Relaxed structures: WNb6

In WNb6, every W atom was replaced by Ti, Co or Ta. Each began in the structure of WNb6, and the atoms and the lattice relaxed within its symmetry.

TiNb6 (I4/mmm), relaxed in PBEsol (VASP):
{"group": "I4/mmm", "cell": {"a": 3.263, "c": 22.723}, "sites": [["Nb", "4e", 0, 0, 0.1416], ["Nb", "4e", 0, 0, 0.2865], ["Nb", "4e", 0, 0, 0.4284], ["Ti", "2a", 0, 0, 0]]}

CoNb6 (I4/mmm), relaxed in PBEsol (VASP):
{"group": "I4/mmm", "cell": {"a": 3.224, "c": 22.062}, "sites": [["Co", "2a", 0, 0, 0], ["Nb", "4e", 0, 0, 0.1387], ["Nb", "4e", 0, 0, 0.2886], ["Nb", "4e", 0, 0, 0.4353]]}

TaNb6 (I4/mmm), relaxed in PBEsol (VASP):
{"group": "I4/mmm", "cell": {"a": 3.266, "c": 22.944}, "sites": [["Nb", "4e", 0, 0, 0.1429], ["Nb", "4e", 0, 0, 0.2857], ["Nb", "4e", 0, 0, 0.4281], ["Ta", "2a", 0, 0, 0]]}
